Relaxed structures from a DFT study of Ni(CO)4 adsorbed on Al/Ni-terminated NiAl(110) precovered with 3.2 CH3 per nm²

They can include metastable forms and reference structures, such as a clean host or a free molecule. Learned potentials proposed many of the starting structures, and made any amorphous part.

A slab (Al32C7H9Ni33O4), relaxed in rev-vdW-DF2 with the first 32 atoms held:
85
Lattice="9.9787 0 0 -3.3262 9.408 0 0 0 25" pbc="T T F"
Ni 0 0 6
Al 2.495 0 6
Ni 4.989 0 6
Al 7.484 0 6
Al -0.832 2.352 6
Ni 1.663 2.352 6
Al 4.158 2.352 6
Ni 6.652 2.352 6
Ni -1.663 4.704 6
Al 0.832 4.704 6
Ni 3.326 4.704 6
Al 5.821 4.704 6
Al -2.495 7.056 6
Ni 0 7.056 6
Al 2.495 7.056 6
Ni 4.989 7.056 6
Al 0.832 1.176 8.037
Ni 3.326 1.176 8.037
Al 5.821 1.176 8.037
Ni 8.316 1.176 8.037
Ni 0 3.528 8.037
Al 2.495 3.528 8.037
Ni 4.989 3.528 8.037
Al 7.484 3.528 8.037
Al -0.832 5.88 8.037
Ni 1.663 5.88 8.037
Al 4.158 5.88 8.037
Ni 6.653 5.88 8.037
Ni -1.663 8.232 8.037
Al 0.832 8.232 8.037
Ni 3.326 8.232 8.037
Al 5.821 8.232 8.037
Al 7.44 0.032 9.989
Ni 8.302 4.689 10.05
Al -2.493 7.056 9.98
Ni 0.01 7.074 10.049
Ni 4.999 7.089 10.002
Ni 6.626 9.389 10.003
Al 2.465 0.002 10.058
Ni 4.93 0.039 10.132
Ni 1.664 2.35 10.129
Al 4.126 2.374 10.131
Ni 6.597 2.396 10.131
Al 9.128 2.369 10.057
Al 0.842 4.696 10.091
Ni 3.327 4.704 10.129
Al 5.81 4.732 10.057
Al 2.473 7.069 10.056
Ni 8.196 1.14 11.926
Ni 3.321 8.358 11.926
Al -0.831 5.88 11.99
Al 4.149 6.031 12.049
Ni 6.667 6.015 11.961
Ni -1.784 8.174 11.962
Al 0.688 1.135 12.051
Ni -0.006 3.529 12.084
Ni 1.663 5.886 12.083
Al 5.718 8.305 12.103
Ni 3.114 0.986 12.201
Al 5.715 1.253 12.172
Al 2.491 3.53 12.18
Al 7.521 3.556 12.161
Ni 5.097 3.795 12.2
Al 0.819 8.188 12.16
C -1.983 6.699 13.643
C 8.604 3.334 13.94
C 5.267 4.17 13.947
C 1.399 7.243 13.937
C 2.832 0.7 13.951
Ni 4.065 2.42 14.06
H -0.264 3.432 14.063
H 1.687 6.164 14.056
H 7.056 6.281 14.055
H -1.901 7.724 14.054
H -1.179 6.131 14.16
H 8.355 2.351 14.368
H 2.24 7.81 14.362
H 8.174 4.119 14.583
H 0.518 7.378 14.584
O 2.424 0.184 14.93
O 5.609 4.732 14.926
C 5.268 1.58 15.117
C 2.829 3.288 15.051
O 2.099 3.796 15.782
O 5.977 1.085 15.875

A slab (Al32C7H9Ni33O4), relaxed in rev-vdW-DF2 with the first 32 atoms held:
85
Lattice="9.9787 0 0 -3.3262 9.408 0 0 0 25" pbc="T T F"
Ni 0 0 6
Al 2.495 0 6
Ni 4.989 0 6
Al 7.484 0 6
Al -0.832 2.352 6
Ni 1.663 2.352 6
Al 4.158 2.352 6
Ni 6.652 2.352 6
Ni -1.663 4.704 6
Al 0.832 4.704 6
Ni 3.326 4.704 6
Al 5.821 4.704 6
Al -2.495 7.056 6
Ni 0 7.056 6
Al 2.495 7.056 6
Ni 4.989 7.056 6
Al 0.832 1.176 8.037
Ni 3.326 1.176 8.037
Al 5.821 1.176 8.037
Ni 8.316 1.176 8.037
Ni 0 3.528 8.037
Al 2.495 3.528 8.037
Ni 4.989 3.528 8.037
Al 7.484 3.528 8.037
Al -0.832 5.88 8.037
Ni 1.663 5.88 8.037
Al 4.158 5.88 8.037
Ni 6.653 5.88 8.037
Ni -1.663 8.232 8.037
Al 0.832 8.232 8.037
Ni 3.326 8.232 8.037
Al 5.821 8.232 8.037
Al 2.491 0.045 10.03
Al 4.176 2.336 10.03
Al 0.835 4.721 10.049
Ni 3.363 4.689 9.998
Al 2.503 7.037 9.989
Ni 0.013 7.071 9.986
Ni 1.668 9.392 10.05
Ni 6.688 2.307 10.139
Al -0.828 2.36 10.127
Ni 1.636 2.364 10.077
Ni -1.639 4.694 10.118
Al 5.86 4.668 10.091
Ni 4.998 7.024 10.084
Al 7.471 7.058 10.067
Al 4.159 9.371 10.062
Ni 9.945 0.02 10.154
Ni -1.629 8.352 11.931
Ni 3.288 1.246 12.048
Ni 4.99 3.464 12.049
Al 2.519 3.58 11.993
Ni 1.699 5.981 11.978
Ni 3.232 8.129 11.976
Al 5.757 1.107 12.103
Al 4.174 5.79 12.061
Ni 6.668 5.822 12.09
Al -0.822 6.014 12.052
Al 0.747 8.269 12.06
Ni 8.171 0.952 12.192
Al 0.794 1.242 12.172
Al 7.537 3.503 12.16
Ni 0.129 3.782 12.218
Al 5.843 8.137 12.17
C 3.009 6.678 13.679
C 4.662 1.912 13.768
C 7.929 0.639 13.941
C 6.422 7.204 13.945
C 0.365 4.095 13.974
H 6.729 6.128 14.05
H 3.651 1.575 14.088
Ni 9.13 2.371 14.068
H 4.759 2.971 14.098
H 2.061 6.285 14.093
H 3.106 7.714 14.062
H 3.794 6.102 14.217
H 5.364 1.334 14.399
H -2.718 7.776 14.368
H 5.546 7.318 14.602
O 7.529 0.118 14.924
O 0.756 4.634 14.947
C 0.372 1.521 15.096
C 7.902 3.23 15.079
O 1.099 1.03 15.841
O 7.183 3.749 15.812

A slab (Al32C7H9Ni33O4), relaxed in rev-vdW-DF2 with the first 32 atoms held:
85
Lattice="9.9787 0 0 -3.3262 9.408 0 0 0 25" pbc="T T F"
Ni 0 0 6
Al 2.495 0 6
Ni 4.989 0 6
Al 7.484 0 6
Al -0.832 2.352 6
Ni 1.663 2.352 6
Al 4.158 2.352 6
Ni 6.652 2.352 6
Ni -1.663 4.704 6
Al 0.832 4.704 6
Ni 3.326 4.704 6
Al 5.821 4.704 6
Al -2.495 7.056 6
Ni 0 7.056 6
Al 2.495 7.056 6
Ni 4.989 7.056 6
Al 0.832 1.176 8.037
Ni 3.326 1.176 8.037
Al 5.821 1.176 8.037
Ni 8.316 1.176 8.037
Ni 0 3.528 8.037
Al 2.495 3.528 8.037
Ni 4.989 3.528 8.037
Al 7.484 3.528 8.037
Al -0.832 5.88 8.037
Ni 1.663 5.88 8.037
Al 4.158 5.88 8.037
Ni 6.653 5.88 8.037
Ni -1.663 8.232 8.037
Al 0.832 8.232 8.037
Ni 3.326 8.232 8.037
Al 5.821 8.232 8.037
Al 4.177 2.329 10.05
Al 0.859 4.692 10.046
Ni 3.375 4.717 10.006
Al 5.874 4.676 9.996
Ni 0.023 7.035 10.009
Al 2.514 7.047 9.98
Ni 5.002 7.014 10.024
Al 2.489 0.007 10.076
Al -0.821 2.334 10.14
Ni 1.649 2.344 10.116
Ni -1.625 4.652 10.092
Al -2.466 7.063 10.053
Ni 1.682 9.405 10.088
Al 4.169 9.372 10.072
Ni 0.004 0.01 10.152
Ni 6.692 2.301 10.165
Ni 5.085 3.591 11.918
Ni 6.678 5.799 11.945
Ni 1.745 5.94 11.93
Al 2.609 3.573 12.028
Ni 3.235 8.107 11.98
Al 0.741 8.216 12.02
Ni 3.292 1.232 12.056
Al 4.238 5.835 12.141
Al -0.843 5.962 12.06
Al 5.854 8.1 12.082
Ni -1.674 8.257 12.089
Ni 8.168 0.921 12.218
Al 5.738 1.134 12.204
Al 0.792 1.219 12.18
Al 7.558 3.493 12.203
Ni 0.176 3.771 12.22
C 2.975 6.722 13.702
C -0.608 7.701 13.863
C 7.978 0.549 13.957
H 3.49 1.277 14.021
C 4.613 1.3 13.955
C 0.413 4.049 13.981
Ni -0.776 2.331 14.065
H 2.031 6.278 14.068
H 3.018 7.756 14.095
H 3.769 6.185 14.268
H -0.656 6.687 14.3
H 0.345 8.116 14.257
H 4.896 2.247 14.438
H -1.4 8.29 14.354
H 4.956 0.462 14.584
O 7.641 0.019 14.954
O 0.797 4.596 14.955
C 0.45 1.46 15.061
C 7.974 3.132 15.124
O 1.185 0.961 15.794
O 7.254 3.592 15.893

A slab (Al32C7H9Ni33O4), relaxed in rev-vdW-DF2 with the first 32 atoms held:
85
Lattice="9.9787 0 0 -3.3262 9.408 0 0 0 25" pbc="T T F"
Ni 0 0 6
Al 2.495 0 6
Ni 4.989 0 6
Al 7.484 0 6
Al -0.832 2.352 6
Ni 1.663 2.352 6
Al 4.158 2.352 6
Ni 6.652 2.352 6
Ni -1.663 4.704 6
Al 0.832 4.704 6
Ni 3.326 4.704 6
Al 5.821 4.704 6
Al -2.495 7.056 6
Ni 0 7.056 6
Al 2.495 7.056 6
Ni 4.989 7.056 6
Al 0.832 1.176 8.037
Ni 3.326 1.176 8.037
Al 5.821 1.176 8.037
Ni 8.316 1.176 8.037
Ni 0 3.528 8.037
Al 2.495 3.528 8.037
Ni 4.989 3.528 8.037
Al 7.484 3.528 8.037
Al -0.832 5.88 8.037
Ni 1.663 5.88 8.037
Al 4.158 5.88 8.037
Ni 6.653 5.88 8.037
Ni -1.663 8.232 8.037
Al 0.832 8.232 8.037
Ni 3.326 8.232 8.037
Al 5.821 8.232 8.037
Ni 9.96 0 10.034
Al 0.858 4.692 10.043
Ni 0.03 7.03 10.017
Al -2.475 7.061 10.015
Ni 4.987 7.067 10.014
Al -0.834 9.394 10.026
Ni 1.661 9.384 10.034
Al 4.149 9.402 10.03
Al -0.811 2.346 10.126
Ni 1.687 2.356 10.055
Al 4.188 2.352 10.073
Ni 6.684 2.351 10.102
Ni -1.641 4.679 10.083
Ni 3.345 4.68 10.07
Al 5.839 4.686 10.057
Al 2.503 7.037 10.103
Ni 6.691 5.931 11.921
Ni 3.31 1.112 11.96
Ni 8.299 1.067 12.034
Ni -1.634 8.246 11.97
Ni 3.384 8.244 12.044
Al 5.765 1.139 12.066
Al 0.833 1.151 12.119
Al 2.584 3.462 12.136
Ni 5.049 3.526 12.072
Ni 0.072 3.595 12.067
Ni 1.648 5.816 12.062
Al -0.855 5.936 12.072
Al 4.179 5.906 12.068
Al 0.829 8.189 12.13
Al 5.905 8.177 12.087
Al 7.555 3.51 12.197
C 6.95 0.374 13.713
C 1.394 4.298 13.746
C 6.441 3.771 13.948
H 5.33 3.64 14.047
H 7.923 0.795 14.059
H 0.413 3.9 14.097
H 1.457 5.347 14.11
H 3.576 8.734 14.081
H 6.168 0.915 14.284
H 2.156 3.738 14.329
H 6.656 4.77 14.356
H 6.884 3.012 14.615
O -0.901 6.147 15.62
O 0.23 1.077 15.718
O 4.223 6.332 15.673
C -1.822 6.739 15.962
C 5.193 6.855 15.995
C -3.167 9.38 16.019
Ni 6.714 7.655 16.565
C 6.73 7.63 18.375
O 6.746 7.614 19.521

A slab (Al32C7H9Ni33O4), relaxed in rev-vdW-DF2 with the first 32 atoms held:
85
Lattice="9.9787 0 0 -3.3262 9.408 0 0 0 27.5" pbc="T T F"
Ni 0 0 6
Al 2.495 0 6
Ni 4.989 0 6
Al 7.484 0 6
Al -0.832 2.352 6
Ni 1.663 2.352 6
Al 4.158 2.352 6
Ni 6.652 2.352 6
Ni -1.663 4.704 6
Al 0.832 4.704 6
Ni 3.326 4.704 6
Al 5.821 4.704 6
Al -2.495 7.056 6
Ni 0 7.056 6
Al 2.495 7.056 6
Ni 4.989 7.056 6
Al 0.832 1.176 8.037
Ni 3.326 1.176 8.037
Al 5.821 1.176 8.037
Ni 8.316 1.176 8.037
Ni 0 3.528 8.037
Al 2.495 3.528 8.037
Ni 4.989 3.528 8.037
Al 7.484 3.528 8.037
Al -0.832 5.88 8.037
Ni 1.663 5.88 8.037
Al 4.158 5.88 8.037
Ni 6.653 5.88 8.037
Ni -1.663 8.232 8.037
Al 0.832 8.232 8.037
Ni 3.326 8.232 8.037
Al 5.821 8.232 8.037
Al 7.492 0.006 10.035
Ni 1.654 2.35 10.004
Al 0.823 4.697 10.035
Ni 3.324 4.722 10.025
Al 5.825 4.705 10.015
Ni 8.301 4.698 10.034
Ni 0.001 7.045 10.022
Ni -3.324 9.4 10.031
Al -0.821 9.395 10.017
Ni 5.029 0.047 10.135
Al 9.139 2.333 10.071
Al 4.16 2.377 10.119
Al -2.484 7.033 10.065
Al 2.487 7.087 10.067
Ni 4.995 7.056 10.061
Ni 6.616 2.324 10.159
Ni 3.235 1.104 11.941
Ni 8.301 1.108 12.029
Ni 0.033 3.537 11.978
Ni 5.069 3.693 12.022
Ni 6.653 5.839 12.019
Ni 1.638 5.852 11.959
Ni -1.639 8.237 11.963
Ni 3.371 8.276 12.009
Al 0.834 1.188 12.124
Al 2.489 3.507 12.096
Al 7.586 3.488 12.088
Al 4.082 5.912 12.078
Al 0.833 8.195 12.134
Al 5.9 8.209 12.078
Al -0.827 5.88 12.163
Al 5.709 1.251 12.399
C 5.252 5.084 13.726
C 4.734 8.982 13.704
H 3.759 8.564 14.038
H 8.108 0.62 14.075
H 5.191 4.053 14.132
H 6.219 5.508 14.075
H 4.466 5.65 14.273
H 5.506 8.435 14.286
C 5.459 1.357 14.422
H 4.509 1.86 14.661
H 5.418 0.353 14.876
H 6.28 1.922 14.898
O 0.082 1.037 16.515
O 3.151 7.324 16.709
C 9.155 0.721 17.145
C 3.62 8.212 17.266
Ni 7.706 0.214 18.105
C 6.526 1.589 18.154
O 5.787 2.465 18.175
C 4.869 9.161 19.785
O 5.18 8.859 20.846

A slab (Al32C3H9Ni32), relaxed in rev-vdW-DF2 with the first 32 atoms held:
76
Lattice="9.9787 0 0 -3.3262 9.408 0 0 0 25" pbc="T T F"
Ni 0 0 6
Al 2.495 0 6
Ni 4.989 0 6
Al 7.484 0 6
Al -0.832 2.352 6
Ni 1.663 2.352 6
Al 4.158 2.352 6
Ni 6.652 2.352 6
Ni -1.663 4.704 6
Al 0.832 4.704 6
Ni 3.326 4.704 6
Al 5.821 4.704 6
Al -2.495 7.056 6
Ni 0 7.056 6
Al 2.495 7.056 6
Ni 4.989 7.056 6
Al 0.832 1.176 8.037
Ni 3.326 1.176 8.037
Al 5.821 1.176 8.037
Ni 8.316 1.176 8.037
Ni 0 3.528 8.037
Al 2.495 3.528 8.037
Ni 4.989 3.528 8.037
Al 7.484 3.528 8.037
Al -0.832 5.88 8.037
Ni 1.663 5.88 8.037
Al 4.158 5.88 8.037
Ni 6.653 5.88 8.037
Ni -1.663 8.232 8.037
Al 0.832 8.232 8.037
Ni 3.326 8.232 8.037
Al 5.821 8.232 8.037
Al 9.135 2.349 10.041
Al 4.139 2.366 10.028
Ni 6.649 2.366 10.029
Al 2.493 7.068 10.042
Al 7.479 7.059 10.03
Ni 1.649 9.407 10.029
Al 7.461 0.016 10.11
Ni 1.635 2.359 10.053
Al 0.836 4.701 10.104
Ni 3.31 4.728 10.053
Al 5.817 4.729 10.066
Ni 8.309 4.7 10.057
Ni 0.001 7.063 10.057
Ni 4.985 7.077 10.06
Al -0.857 9.403 10.066
Ni 6.631 9.404 10.061
Ni 3.337 1.216 11.964
Ni 4.956 3.505 11.964
Al -0.792 5.851 12.049
Ni 6.685 5.95 12.045
Ni -1.72 8.176 12.046
Al 0.899 1.126 12.1
Al 5.797 1.193 12.094
Ni 8.346 1.248 12.069
Ni -0.039 3.466 12.051
Al 7.404 3.553 12.081
Al 4.227 5.833 12.1
Ni 1.708 5.938 12.051
Ni 3.267 8.179 12.069
Al 0.78 8.299 12.081
Al 5.729 8.296 12.104
Al 2.479 3.539 12.161
C 8.585 2.775 13.736
C -1.908 6.644 13.733
C 1.902 7.442 13.736
H 8.523 1.729 14.111
H -0.412 3.176 14.081
H 7.098 6.239 14.093
H 1.852 6.383 14.08
H -1.852 7.696 14.092
H 2.867 7.851 14.113
H 7.814 3.333 14.305
H -1.129 6.094 14.302
H 1.117 7.982 14.305
